Relaxed point defects in Mg3Cd2S5 (I-4m2)

Each is one defect in a periodic cell, named by the atoms that it adds and removes. Nearby atoms may have rearranged, and its site needn't be the most stable one. Unless it was free, the lattice is the bulk crystal's, which may come from another functional.

S in place of one Mg atom (Cd18Mg26S46, charge -2), loosely relaxed in r2SCAN:
90
Lattice="12.2077 0 0 0 12.2077 0 6.1038 6.1038 14.336" pbc="T T T"
Mg 12.184 0.02 0.023
Mg 4.043 12.183 0.025
Mg 3.992 4.095 0.075
Mg 12.132 4.123 0.052
Mg 4.065 8.056 0.098
Mg 12.199 8.153 0.051
Mg 8.108 8.116 0.153
S 8.794 5.742 0.617
S 8.077 1.941 1.395
S 4.011 1.997 1.387
S 12.163 2.053 1.4
S 3.99 6.067 1.379
S 4.065 10.169 1.401
S 8.159 10.248 1.405
S 12.21 10.212 1.418
S 12.184 6.148 1.456
S 7.627 6.698 2.143
Mg 1.998 2.046 2.784
Mg 6.032 2.054 2.809
Mg 10.116 2.083 2.761
Mg 2.061 6.106 2.752
Mg 10.01 6.205 2.767
Mg 6.115 10.143 2.798
Mg 2.047 10.169 2.794
Mg 10.168 10.217 2.801
S 6.041 4.056 4.082
S 10.106 4.113 4.109
S 6.074 12.203 4.147
S 1.98 4.06 4.156
S 2.042 8.149 4.164
S 6.099 8.205 4.183
S 10.231 8.224 4.203
S 2.015 12.213 4.16
S 10.156 12.266 4.161
Cd 4.105 4.032 5.588
Cd 7.996 4.054 5.559
Cd 12.134 4.087 5.622
Cd 4.126 8.13 5.639
Cd 8.101 8.188 5.614
Cd 12.247 8.173 5.697
Cd 4.065 12.196 5.686
Cd 8.098 12.228 5.669
Cd 12.188 12.228 5.683
S 8.146 6.094 7.109
S 4.034 6.069 7.16
S 12.182 6.102 7.183
S 4.043 10.167 7.221
S 8.139 10.208 7.214
S 12.208 10.209 7.235
S 4.031 14.233 7.21
S 8.12 14.262 7.196
S 12.177 14.27 7.2
Cd 6.114 6.073 8.591
Cd 10.121 6.062 8.66
Cd 14.228 6.07 8.667
Cd 6.094 10.215 8.715
Cd 10.155 10.197 8.732
Cd 6.083 14.222 8.706
Cd 10.139 14.222 8.718
Cd 14.215 14.227 8.723
Cd 14.245 10.192 8.753
S 6.129 8.098 10.138
S 10.102 8.104 10.184
S 14.201 8.101 10.214
S 6.106 16.294 10.194
S 10.16 16.268 10.238
S 14.221 16.274 10.237
S 6.061 12.224 10.283
S 10.15 12.215 10.284
S 14.213 12.215 10.293
Mg 12.124 8.062 11.523
Mg 16.311 8.054 11.464
Mg 8.095 8.14 11.594
Mg 12.191 16.228 11.614
Mg 8.116 16.272 11.597
Mg 16.287 16.291 11.565
Mg 8.104 12.215 11.654
Mg 12.187 12.191 11.675
Mg 16.229 12.238 11.704
S 16.328 10.041 12.821
S 16.272 6.109 12.944
S 12.077 10.064 12.9
S 8.11 6.104 12.969
S 12.176 6.076 12.953
S 8.065 10.152 12.979
S 12.206 14.233 13.014
S 8.128 14.27 12.991
S 16.28 14.34 12.988
Mg 14.174 9.797 14.082
Mg 14.226 18.28 14.318

S in place of one Mg atom (Cd18Mg26S46, charge +1, atomic moments summing to 0.7 μB), relaxed in r2SCAN:
90
Lattice="12.2077 0 0 0 12.2077 0 6.1038 6.1038 14.336" pbc="T T T"
Mg 4.074 12.205 0.008
Mg 8.127 12.207 0.008
S 3.923 6.102 1.246
S 8.289 6.103 1.241
S 12.207 6.103 1.337
S 12.207 2.039 1.361
S 4.072 2.056 1.384
S 8.133 2.056 1.386
S 4.073 10.148 1.384
S 8.132 10.149 1.385
S 12.206 10.168 1.36
Mg 2.021 2.029 2.737
Mg 6.101 2.042 2.697
Mg 10.185 2.03 2.738
Mg 2.01 6.102 2.703
Mg 10.199 6.103 2.706
Mg 2.021 10.172 2.736
Mg 6.102 10.159 2.7
Mg 10.184 10.174 2.737
S 6.135 6.103 3.171
S 2.023 4.073 4.093
S 10.181 4.074 4.095
S 2.023 8.129 4.094
S 10.181 8.13 4.095
S 2.023 12.204 4.099
S 6.102 12.206 4.093
S 10.181 12.205 4.1
S 6.105 4.322 4.306
S 6.106 7.888 4.307
Cd 12.207 4.064 5.639
Cd 12.208 8.137 5.64
Cd 4.046 12.207 5.611
Cd 8.158 12.208 5.613
Cd 12.207 12.204 5.641
Cd 3.871 4.099 5.769
Cd 8.333 4.098 5.77
Cd 3.872 8.109 5.767
Cd 8.335 8.111 5.772
S 12.21 6.101 7.149
S 4.081 10.188 7.148
S 4.081 14.227 7.147
S 8.127 14.227 7.15
S 8.127 10.189 7.151
S 12.207 10.167 7.151
S 12.207 14.242 7.151
S 4.045 6.104 7.25
S 8.168 6.104 7.252
Cd 6.107 6.103 8.736
Cd 10.236 6.101 8.742
Cd 14.186 6.103 8.742
Cd 6.103 10.169 8.699
Cd 10.18 10.179 8.684
Cd 14.237 10.179 8.681
Cd 6.104 14.245 8.698
Cd 10.179 14.232 8.682
Cd 14.237 14.232 8.681
S 6.102 8.141 10.214
S 10.177 8.151 10.212
S 14.236 8.152 10.212
S 6.1 12.207 10.195
S 10.167 12.206 10.2
S 14.242 12.206 10.198
S 6.102 16.272 10.213
S 10.177 16.26 10.211
S 14.236 16.26 10.21
Mg 8.14 8.127 11.573
Mg 12.206 8.139 11.581
Mg 16.272 8.128 11.573
Mg 8.133 12.207 11.569
Mg 12.205 12.207 11.568
Mg 16.275 12.207 11.569
Mg 8.14 16.285 11.572
Mg 12.206 16.273 11.58
Mg 16.271 16.286 11.571
S 8.124 10.16 12.92
S 12.206 10.168 12.935
S 16.288 10.161 12.921
S 12.206 14.244 12.935
S 8.123 14.253 12.92
S 16.288 14.254 12.92
S 8.147 6.102 12.963
S 12.205 6.102 12.962
S 16.262 6.102 12.964
Mg 6.101 6.104 14.324
Mg 6.102 10.173 14.305
Mg 10.16 10.173 14.283
Mg 14.251 10.169 14.281
Mg 6.102 14.241 14.305
Mg 10.159 14.238 14.283
Mg 14.251 14.244 14.28

S in place of one Mg atom (Cd18Mg26S46, charge -1, atomic moments summing to 0.6 μB), loosely relaxed in r2SCAN:
90
Lattice="12.2077 0 0 0 12.2077 0 6.1038 6.1038 14.336" pbc="T T T"
Mg 8.133 0 0.001
Mg 0.011 4.051 0.017
Mg 4.045 4.089 0.042
Mg 4.043 8.117 0.008
Mg 12.17 8.135 0.011
Mg 4.056 12.207 0.009
Mg 12.199 12.199 0.013
Mg 8.007 8.183 0.063
S 8.605 6.022 1.102
S 3.96 6.116 1.31
S 4.052 2.021 1.382
S 8.127 1.997 1.41
S 12.194 2.02 1.399
S 12.237 6.089 1.387
S 4.063 10.176 1.371
S 8.148 10.221 1.404
S 12.202 10.17 1.398
S 6.806 6.71 1.981
Mg 2.033 2.032 2.775
Mg 10.164 2.025 2.785
Mg 6.071 2.072 2.813
Mg 2.076 6.088 2.774
Mg 2.044 10.154 2.765
Mg 6.094 10.182 2.772
Mg 10.172 10.169 2.779
Mg 10.32 6.061 2.884
S 6.087 4.067 4.103
S 2.004 8.133 4.144
S 10.148 8.133 4.147
S 2.032 12.193 4.135
S 6.091 12.217 4.137
S 10.167 4.027 4.189
S 2.016 4.05 4.151
S 6.061 8.25 4.19
S 10.17 12.198 4.154
Cd 4.138 4.023 5.603
Cd 8.018 4.03 5.618
Cd 12.218 4.042 5.688
Cd 4.057 8.108 5.66
Cd 8.066 8.128 5.65
Cd 12.193 8.141 5.67
Cd 4.074 12.191 5.668
Cd 8.112 12.203 5.663
Cd 12.213 12.202 5.665
S 4.04 6.064 7.165
S 8.13 6.081 7.155
S 12.192 6.1 7.182
S 4.048 10.159 7.196
S 8.132 10.17 7.19
S 12.197 10.172 7.196
S 4.051 14.22 7.196
S 8.135 14.225 7.199
S 12.203 14.218 7.21
Cd 6.089 6.083 8.646
Cd 10.14 6.096 8.672
Cd 14.238 6.102 8.682
Cd 6.091 10.184 8.699
Cd 10.154 10.175 8.704
Cd 14.237 10.175 8.714
Cd 6.093 14.218 8.698
Cd 10.158 14.228 8.711
Cd 14.246 14.23 8.72
S 6.107 8.115 10.186
S 10.159 8.125 10.212
S 14.229 8.129 10.228
S 10.15 12.196 10.244
S 6.085 16.276 10.204
S 10.148 16.282 10.212
S 14.229 16.285 10.218
S 6.076 12.202 10.253
S 14.227 12.198 10.253
Mg 16.294 8.116 11.548
Mg 8.121 8.123 11.572
Mg 12.183 8.133 11.578
Mg 8.115 12.203 11.616
Mg 12.187 12.204 11.602
Mg 16.251 12.234 11.635
Mg 8.11 16.275 11.575
Mg 12.186 16.294 11.561
Mg 16.268 16.282 11.579
S 8.125 10.141 12.95
S 16.306 10.135 12.934
S 8.091 14.259 12.95
S 12.163 14.266 12.909
S 8.123 6.098 12.96
S 12.198 6.107 12.959
S 16.274 6.111 12.959
S 12.192 10.158 12.969
S 16.227 14.289 12.978
Mg 14.249 10.009 14.263

S in place of one Cd atom (Cd17Mg27S46, charge +2), loosely relaxed in r2SCAN:
90
Lattice="12.2077 0 0 0 12.2077 0 6.1038 6.1038 14.336" pbc="T T T"
Mg 8.16 4.049 0.028
Mg 8.158 8.157 0.028
S 4.095 2.026 1.367
S 8.193 2.005 1.419
S 12.216 2.012 1.373
S 4.074 6.1 1.362
S 8.144 6.103 1.375
S 12.206 6.1 1.375
S 4.104 10.18 1.36
S 8.196 10.205 1.418
S 12.219 10.189 1.373
Mg 2.058 2.028 2.716
Mg 6.124 2.034 2.739
Mg 2.046 6.084 2.723
Mg 6.104 6.098 2.733
Mg 10.169 6.092 2.733
Mg 2.067 10.162 2.701
Mg 6.127 10.172 2.738
Mg 10.229 2.059 2.769
Mg 10.231 10.154 2.764
S 2.044 4.049 4.115
S 6.103 4.065 4.101
S 10.163 4.068 4.142
S 2.071 8.137 4.096
S 6.108 8.137 4.096
S 10.149 8.135 4.127
S 2.1 12.187 4.063
S 6.146 12.207 4.106
S 10.236 12.208 4.311
Cd 12.226 7.996 5.479
Cd 4.088 4.075 5.627
Cd 8.103 4.09 5.637
Cd 12.218 4.091 5.573
Cd 4.102 8.102 5.629
Cd 8.1 8.095 5.638
Cd 4.093 12.213 5.594
Cd 8.052 12.216 5.734
S 12.142 12.232 5.814
S 12.109 10.562 6.984
S 12.211 6.103 7.147
S 4.065 10.173 7.117
S 12.111 14.022 7.105
S 4.055 14.23 7.134
S 4.085 6.094 7.155
S 8.13 6.098 7.172
S 8.111 10.143 7.161
S 8.104 14.268 7.18
Cd 6.1 6.098 8.702
Cd 10.154 6.108 8.669
Cd 14.275 6.1 8.657
Cd 6.069 10.164 8.703
Cd 6.059 14.247 8.711
Cd 14.33 14.209 8.708
Cd 9.959 10.225 8.817
Cd 14.43 10.224 8.769
Cd 10.018 14.228 8.786
S 6.099 8.138 10.209
S 10.199 8.149 10.182
S 14.216 8.154 10.152
S 6.089 12.202 10.212
S 14.221 12.221 10.236
S 6.097 16.274 10.215
S 10.192 16.288 10.196
S 14.215 16.26 10.154
S 10.173 12.222 10.283
Mg 8.139 8.136 11.574
Mg 12.218 8.15 11.586
Mg 16.266 8.136 11.566
Mg 8.096 12.212 11.63
Mg 16.285 12.211 11.619
Mg 8.136 16.279 11.578
Mg 12.217 16.274 11.586
Mg 16.261 16.271 11.562
Mg 12.215 12.207 11.658
S 8.159 6.106 12.937
S 12.234 6.11 12.936
S 16.267 6.101 12.923
S 8.139 10.16 12.957
S 12.228 10.157 12.979
S 16.271 10.159 12.951
S 8.139 14.256 12.963
S 12.23 14.259 12.976
S 16.272 14.254 12.957
Mg 6.107 6.101 14.291
Mg 10.194 6.106 14.315
Mg 14.261 6.106 14.33
Mg 10.175 10.165 14.335
Mg 18.307 10.16 14.332
Mg 10.181 14.245 14.333
Mg 18.308 14.249 14.334

S in place of one Cd atom (Cd17Mg27S46, charge +1, atomic moments summing to 0.6 μB), loosely relaxed in r2SCAN:
90
Lattice="12.2077 0 0 0 12.2077 0 6.1038 6.1038 14.336" pbc="T T T"
S 4.07 2.041 1.358
S 8.135 2.042 1.354
S 12.209 2.039 1.35
S 4.065 6.106 1.378
S 8.146 6.105 1.375
S 12.21 6.105 1.384
S 4.069 10.171 1.359
S 8.134 10.169 1.357
S 12.21 10.171 1.352
Mg 2.03 2.019 2.725
Mg 6.104 2.028 2.73
Mg 10.176 2.02 2.717
Mg 6.106 6.104 2.742
Mg 2.03 10.188 2.726
Mg 6.102 10.18 2.731
Mg 10.177 10.185 2.718
Mg 2.037 6.103 2.754
Mg 10.173 6.103 2.751
S 10.162 12.207 4.045
S 2.048 4.052 4.126
S 6.105 4.065 4.101
S 10.165 4.051 4.123
S 6.105 8.142 4.102
S 2.048 8.154 4.127
S 10.163 8.154 4.124
S 2.039 12.208 4.057
S 6.103 12.208 4.096
Cd 4.096 4.075 5.64
Cd 8.118 4.072 5.636
Cd 12.21 4.091 5.562
Cd 4.096 8.134 5.64
Cd 8.116 8.133 5.638
Cd 12.209 8.096 5.56
Cd 4.035 12.209 5.56
Cd 8.174 12.207 5.558
S 12.18 12.204 6.168
S 12.21 6.097 7.149
S 4.084 10.193 7.13
S 8.135 10.191 7.128
S 4.086 14.224 7.13
S 8.136 14.223 7.129
S 4.083 6.105 7.157
S 8.132 6.101 7.154
S 12.214 10.418 7.276
S 12.215 13.993 7.275
Cd 6.109 6.102 8.693
Cd 10.149 6.103 8.667
Cd 14.273 6.102 8.668
Cd 6.111 10.179 8.668
Cd 6.113 14.234 8.668
Cd 10.016 10.206 8.765
Cd 14.417 10.208 8.77
Cd 10.017 14.209 8.767
Cd 14.418 14.207 8.77
S 6.104 8.149 10.195
S 10.183 8.14 10.186
S 14.232 8.14 10.186
S 6.108 12.206 10.2
S 6.105 16.265 10.196
S 10.184 16.275 10.187
S 14.232 16.274 10.188
S 10.161 12.206 10.272
S 14.263 12.207 10.277
Mg 8.134 8.138 11.572
Mg 12.206 8.144 11.582
Mg 16.281 8.138 11.573
Mg 8.107 12.208 11.613
Mg 12.209 12.207 11.619
Mg 16.319 12.207 11.616
Mg 8.134 16.278 11.573
Mg 12.206 16.271 11.584
Mg 16.282 16.278 11.573
S 8.141 6.104 12.934
S 12.205 6.104 12.936
S 16.27 6.104 12.935
S 8.136 10.167 12.951
S 12.206 10.169 12.956
S 16.282 10.166 12.953
S 8.136 14.249 12.951
S 12.206 14.245 12.958
S 16.282 14.249 12.953
Mg 6.102 6.104 14.317
Mg 10.169 6.106 14.326
Mg 14.239 6.104 14.326
Mg 6.106 10.173 14.333
Mg 10.167 10.177 14.333
Mg 14.245 10.178 14.33
Mg 6.105 14.245 14.335
Mg 10.167 14.243 14.333
Mg 14.246 14.241 14.33

S in place of one Cd atom (Cd17Mg27S46, charge +3, atomic moments summing to 0.7 μB), loosely relaxed in r2SCAN:
90
Lattice="12.2077 0 0 0 12.2077 0 6.1038 6.1038 14.336" pbc="T T T"
Mg 8.16 4.049 0.03
Mg 4.074 8.144 0.001
Mg 8.16 8.168 0.038
S 4.112 2.011 1.367
S 8.212 1.995 1.436
S 12.214 2.02 1.352
S 4.076 6.101 1.355
S 8.137 6.106 1.37
S 12.202 6.111 1.374
S 4.115 10.195 1.38
S 8.222 10.221 1.449
S 12.218 10.203 1.368
Mg 6.139 2.045 2.742
Mg 2.056 2.114 2.655
Mg 10.25 2.14 2.74
Mg 2.051 6.097 2.701
Mg 6.102 6.099 2.726
Mg 10.157 6.11 2.713
Mg 2.058 10.099 2.668
Mg 10.259 10.106 2.76
Mg 6.146 10.155 2.75
S 2.205 12.213 3.972
S 2.05 4.07 4.108
S 6.097 4.068 4.096
S 10.141 4.098 4.141
S 2.08 8.129 4.108
S 6.111 8.129 4.1
S 10.146 8.131 4.143
S 6.166 12.206 4.108
S 10.353 12.251 4.471
Cd 12.211 4.125 5.527
Cd 12.231 7.888 5.454
Cd 4.093 4.093 5.625
Cd 8.081 4.116 5.639
Cd 4.115 8.082 5.639
Cd 8.091 8.082 5.649
Cd 4.144 12.205 5.637
Cd 7.986 12.215 5.829
S 12.077 12.232 5.769
S 12.049 10.592 6.928
S 12.043 13.955 6.976
S 4.069 10.161 7.115
S 4.035 14.237 7.119
S 4.089 6.088 7.164
S 8.124 6.099 7.186
S 12.212 6.061 7.165
S 8.106 10.125 7.175
S 8.073 14.297 7.184
Cd 6.099 6.102 8.717
Cd 10.145 6.104 8.678
Cd 14.286 6.085 8.666
Cd 6.069 10.162 8.721
Cd 14.338 14.189 8.713
Cd 6.026 14.256 8.724
Cd 9.953 10.227 8.835
Cd 14.48 10.204 8.806
Cd 9.958 14.214 8.807
S 14.201 16.239 10.143
S 6.101 8.139 10.217
S 10.208 8.145 10.181
S 14.221 8.135 10.157
S 6.078 12.207 10.212
S 14.205 12.213 10.234
S 6.087 16.276 10.219
S 10.192 16.278 10.19
S 10.169 12.224 10.296
Mg 8.146 8.139 11.572
Mg 12.223 8.142 11.591
Mg 16.269 8.135 11.571
Mg 8.085 12.218 11.639
Mg 16.274 12.218 11.625
Mg 8.131 16.28 11.573
Mg 12.213 16.265 11.587
Mg 16.248 16.268 11.558
Mg 12.21 12.208 11.679
S 8.167 6.106 12.932
S 12.248 6.099 12.939
S 16.264 6.096 12.918
S 16.264 10.162 12.95
S 12.232 10.147 12.985
S 8.143 10.161 12.957
S 8.14 14.266 12.968
S 12.23 14.266 12.993
S 16.264 14.261 12.961
Mg 6.108 6.106 14.264
Mg 10.203 6.099 14.297
Mg 14.272 6.104 14.332
Mg 6.098 10.182 14.311
Mg 10.179 10.168 14.329
Mg 6.097 14.252 14.321

Mg in place of one S atom (Cd18Mg28S44, charge +2), loosely relaxed in r2SCAN:
90
Lattice="12.2077 0 0 0 12.2077 0 6.1038 6.1038 14.336" pbc="T T T"
Mg 0.011 8.14 0.022
Mg 4.045 8.141 0.03
Mg 8.167 8.139 0.036
S 8.101 2.036 1.322
S 12.246 2.035 1.325
S 4.04 2.035 1.361
S 4.033 6.098 1.399
S 8.163 6.092 1.417
S 12.198 6.088 1.401
S 4.032 10.182 1.401
S 8.164 10.186 1.417
S 12.198 10.192 1.401
Mg 10.169 2.033 2.546
Mg 6.077 2.035 2.7
Mg 6.084 6.13 2.723
Mg 6.085 10.148 2.723
Mg 2.033 2.032 2.755
Mg 2.009 6.1 2.792
Mg 10.191 6.108 2.783
Mg 2.008 10.182 2.795
Mg 10.192 10.174 2.785
S 6.034 4.072 4.068
S 2.037 8.14 4.145
S 6.11 8.138 4.121
S 6.035 12.206 4.067
S 1.977 4.036 4.17
S 10.158 3.961 4.198
S 10.193 8.14 4.155
S 1.973 12.242 4.179
S 10.162 12.319 4.199
Cd 4.038 4.12 5.634
Cd 7.938 4.258 5.632
Cd 4.082 8.137 5.645
Cd 8.133 8.139 5.636
Cd 7.944 12.018 5.626
Cd 4.041 12.153 5.632
Cd 12.234 8.144 5.672
Mg 10.133 14.244 5.665
Cd 12.353 3.835 5.89
Cd 12.36 12.471 5.917
S 12.229 6.031 7.149
S 12.232 10.255 7.149
S 4.098 14.241 7.124
S 8.196 14.241 7.076
S 4.084 6.108 7.176
S 8.153 6.146 7.213
S 8.156 10.132 7.213
S 4.085 10.166 7.177
Cd 10.381 14.238 8.634
Cd 6.097 6.129 8.716
Cd 10.22 6.106 8.705
Cd 14.259 6.14 8.684
Cd 6.099 10.15 8.715
Cd 14.26 10.138 8.685
Cd 10.223 10.167 8.703
Cd 6.097 14.242 8.714
Cd 14.614 14.242 8.93
S 6.105 8.14 10.239
S 10.193 8.137 10.203
S 14.239 8.139 10.227
S 6.126 12.217 10.196
S 14.253 12.178 10.23
S 10.233 12.25 10.161
S 10.231 16.229 10.159
S 6.125 16.268 10.195
S 14.251 16.307 10.228
Mg 8.157 8.139 11.575
Mg 12.207 8.138 11.6
Mg 16.277 8.138 11.594
Mg 8.177 12.235 11.555
Mg 12.213 12.231 11.62
Mg 16.313 12.195 11.611
Mg 8.176 16.249 11.554
Mg 12.212 16.255 11.618
Mg 16.312 16.289 11.609
S 8.161 6.081 12.912
S 8.161 10.196 12.914
S 12.198 6.09 12.956
S 16.284 6.104 12.965
S 12.198 10.186 12.956
S 16.284 10.171 12.966
S 8.141 14.242 12.953
S 12.215 14.243 13.012
S 16.29 14.243 12.962
Mg 6.137 10.193 14.299
Mg 10.161 10.185 14.333
Mg 14.235 10.2 14.314
Mg 6.137 18.294 14.298
Mg 10.16 18.301 14.332
Mg 14.235 18.286 14.314

Mg in place of one S atom (Cd18Mg28S44, charge +4), relaxed in r2SCAN:
90
Lattice="12.2077 0 0 0 12.2077 0 6.1038 6.1038 14.336" pbc="T T T"
Mg 0.015 8.14 0.016
S 8.117 2.036 1.342
S 12.264 2.035 1.343
S 4.098 6.118 1.331
S 4.104 10.158 1.327
S 4.101 2.037 1.36
S 8.153 6.102 1.389
S 12.211 6.099 1.424
S 8.151 10.182 1.388
S 12.215 10.181 1.426
Mg 10.197 2.039 2.48
Mg 2.075 2.033 2.672
Mg 6.106 2.035 2.712
Mg 6.096 6.138 2.709
Mg 2.102 6.16 2.684
Mg 10.16 6.196 2.7
Mg 2.109 10.115 2.681
Mg 6.098 10.14 2.711
Mg 10.16 10.084 2.695
S 2.129 4.073 4.042
S 2.13 12.199 4.041
S 6.061 4.074 4.066
S 2.021 8.139 4.144
S 6.107 8.138 4.107
S 6.067 12.204 4.067
S 10.147 3.97 4.206
S 10.207 8.143 4.183
S 10.159 12.313 4.207
Cd 12.352 4.685 5.285
Cd 12.363 11.588 5.29
Cd 4.086 8.137 5.623
Cd 8.108 8.142 5.616
Mg 9.988 14.247 5.552
Cd 4.09 4.132 5.661
Cd 7.873 4.333 5.681
Cd 12.246 8.134 5.727
Cd 7.883 11.957 5.682
Cd 4.094 12.144 5.66
S 4.094 14.241 7.114
S 8.24 14.249 7.102
S 4.094 6.122 7.165
S 8.122 6.186 7.238
S 8.122 10.099 7.235
S 4.093 10.154 7.164
S 12.212 6.084 7.26
S 12.212 10.185 7.257
Cd 14.333 6.145 8.723
Cd 10.134 6.154 8.741
Cd 10.133 10.122 8.737
Cd 14.332 10.131 8.722
Cd 6.065 6.148 8.752
Cd 6.064 10.13 8.752
Cd 6.006 14.244 8.771
Cd 14.747 14.242 9.042
Cd 9.652 14.242 9.223
S 14.258 8.138 10.241
S 6.135 12.208 10.208
S 14.279 12.16 10.243
S 6.135 16.279 10.209
S 14.278 16.323 10.243
S 6.101 8.139 10.272
S 10.182 8.139 10.255
S 10.175 12.131 10.279
S 10.176 16.352 10.278
Mg 8.139 8.137 11.618
Mg 12.226 8.138 11.601
Mg 16.28 8.139 11.63
Mg 12.246 12.209 11.629
Mg 16.325 12.178 11.647
Mg 12.245 16.273 11.628
Mg 16.325 16.308 11.646
Mg 8.118 12.162 11.668
Mg 8.119 16.322 11.666
S 12.222 6.102 12.947
S 12.222 10.174 12.947
S 8.138 14.243 12.949
S 12.245 14.242 12.947
S 8.152 6.122 12.993
S 16.296 6.112 12.998
S 8.152 10.153 12.993
S 16.295 10.166 12.999
S 16.303 14.243 12.963
Mg 10.202 6.108 14.325
Mg 6.127 10.194 14.333
Mg 10.201 10.172 14.324
Mg 14.236 10.192 14.312
Mg 10.197 14.241 14.289
Mg 14.264 14.246 14.332
Mg 6.128 18.293 14.332
Mg 14.237 18.298 14.31

Mg in place of one S atom (Cd18Mg28S44, charge -2), loosely relaxed in r2SCAN:
90
Lattice="12.2077 0 0 0 12.2077 0 6.1038 6.1038 14.336" pbc="T T T"
Mg 12.19 0.013 0.022
Mg 12.213 4.05 0.045
Mg 12.194 8.158 0.023
S 4.046 2.046 1.334
S 8.09 2.037 1.335
S 4.053 6.126 1.339
S 8.115 6.137 1.344
S 4.053 10.138 1.317
S 12.18 2.027 1.41
S 12.193 6.118 1.382
S 8.163 10.18 1.402
S 12.165 10.186 1.403
Mg 6.061 2.04 2.719
Mg 10.103 2.051 2.718
Mg 6.078 6.108 2.726
Mg 6.071 10.133 2.703
Mg 2.032 10.156 2.741
Mg 2.038 2.043 2.767
Mg 2.031 6.131 2.762
Mg 10.142 6.152 2.75
Mg 10.176 10.255 2.863
S 10.057 4.102 4.028
S 2.083 12.185 4.001
S 5.944 12.176 4.02
S 2.07 4.109 4.077
S 6.034 4.075 4.072
S 2.015 8.148 4.133
S 6.102 8.129 4.111
S 10.184 8.171 4.143
S 10.06 12.311 4.213
Cd 8.053 4.074 5.602
Cd 7.87 12.063 5.572
Cd 12.222 3.656 5.663
Cd 4.041 4.012 5.692
Cd 4.057 8.146 5.651
Cd 8.143 8.111 5.659
Cd 3.99 12.267 5.697
Cd 12.212 8.207 5.764
Mg 10.42 13.851 6.118
Cd 13.224 13.196 6.231
S 12.227 5.972 7.045
S 8.149 14.159 7.012
S 12.192 10.377 7.063
S 4.074 6.107 7.162
S 8.142 6.074 7.169
S 8.128 10.135 7.187
S 4.057 10.173 7.172
S 4.14 14.268 7.271
Cd 10.25 6.041 8.643
Cd 14.198 6.031 8.65
Cd 14.149 10.219 8.643
Cd 6.102 6.09 8.681
Cd 6.082 10.165 8.691
Cd 10.26 10.258 8.671
Cd 13.888 14.041 8.718
Cd 6.195 14.238 8.683
Cd 11.022 14.369 8.806
S 10.174 8.141 10.146
S 6.094 8.125 10.221
S 14.222 8.109 10.157
S 6.132 12.195 10.228
S 14.273 16.231 10.207
S 6.136 16.279 10.227
S 10.157 12.192 10.293
S 10.165 16.373 10.333
S 14.31 12.057 10.391
Mg 8.158 8.138 11.548
Mg 12.196 8.133 11.538
Mg 16.242 8.125 11.552
Mg 8.151 12.192 11.595
Mg 12.204 12.17 11.586
Mg 16.342 12.169 11.637
Mg 8.139 16.297 11.616
Mg 12.243 16.312 11.567
Mg 16.286 16.267 11.551
S 12.225 14.253 12.933
S 8.11 6.133 12.982
S 12.214 6.124 12.97
S 16.275 6.095 12.953
S 8.11 10.15 12.971
S 12.19 10.135 12.973
S 16.304 10.122 13.001
S 8.106 14.242 12.969
S 16.293 14.246 12.963
Mg 10.162 6.104 14.326
Mg 10.155 10.178 14.32
Mg 14.231 10.186 14.317
Mg 10.178 14.235 14.269
Mg 14.244 14.271 14.313
Mg 14.24 18.304 14.329

Mg in place of one S atom (Cd18Mg28S44, charge +3, atomic moments summing to 0.3 μB), relaxed in r2SCAN:
90
Lattice="12.2077 0 0 0 12.2077 0 6.1038 6.1038 14.336" pbc="T T T"
Mg 8.165 8.14 0.013
Mg 12.208 8.14 0.022
S 8.107 2.036 1.332
S 4.08 10.165 1.35
S 4.076 2.036 1.356
S 12.233 2.037 1.36
S 4.077 6.114 1.352
S 8.157 6.097 1.398
S 12.201 6.096 1.415
S 8.158 10.184 1.398
S 12.203 10.184 1.415
Mg 10.161 2.037 2.549
Mg 2.056 2.036 2.7
Mg 6.093 2.035 2.711
Mg 2.067 6.141 2.717
Mg 6.093 6.133 2.716
Mg 10.169 6.145 2.744
Mg 2.07 10.136 2.715
Mg 6.095 10.145 2.717
Mg 10.17 10.135 2.743
S 2.084 4.067 4.077
S 6.051 4.074 4.068
S 2.036 8.14 4.135
S 6.11 8.139 4.111
S 2.089 12.21 4.074
S 6.054 12.204 4.068
S 10.132 3.963 4.198
S 10.192 8.14 4.164
S 10.134 12.319 4.199
Cd 12.331 4.358 5.503
Cd 12.334 11.904 5.491
Cd 7.927 4.265 5.649
Cd 4.087 8.137 5.628
Cd 8.118 8.139 5.628
Cd 4.074 4.128 5.652
Cd 12.239 8.137 5.673
Cd 7.929 12.015 5.651
Cd 4.078 12.148 5.651
Mg 10.287 14.245 5.754
S 4.096 14.242 7.116
S 8.226 14.244 7.064
S 4.091 6.118 7.169
S 12.219 6.099 7.221
S 8.132 6.152 7.214
S 8.131 10.126 7.214
S 4.091 10.158 7.168
S 12.22 10.178 7.22
Cd 6.084 6.138 8.735
Cd 10.159 6.142 8.717
Cd 14.306 6.145 8.706
Cd 6.083 10.139 8.736
Cd 10.159 10.136 8.716
Cd 14.307 10.135 8.705
Cd 6.063 14.243 8.726
Cd 9.88 14.244 9.015
Cd 14.682 14.243 8.984
S 10.182 8.14 10.24
S 14.255 8.14 10.236
S 6.127 12.215 10.199
S 10.184 12.16 10.248
S 14.265 12.17 10.232
S 6.127 16.269 10.2
S 14.265 16.316 10.231
S 6.105 8.138 10.257
S 10.183 16.327 10.25
Mg 8.143 8.138 11.608
Mg 12.221 8.139 11.597
Mg 16.282 8.139 11.616
Mg 8.125 12.19 11.633
Mg 12.233 12.217 11.621
Mg 16.316 12.185 11.627
Mg 8.125 16.295 11.634
Mg 12.234 16.267 11.621
Mg 16.316 16.302 11.627
S 12.213 6.098 12.947
S 12.213 10.18 12.948
S 8.146 6.109 12.972
S 16.291 6.109 12.984
S 8.146 10.169 12.971
S 16.29 10.169 12.984
S 8.131 14.242 12.96
S 12.237 14.242 12.967
S 16.293 14.243 12.956
Mg 10.187 6.102 14.326
Mg 6.122 10.188 14.333
Mg 10.186 10.178 14.326
Mg 14.235 10.194 14.313
Mg 10.182 14.243 14.312
Mg 6.123 18.3 14.333
Mg 14.235 18.294 14.312
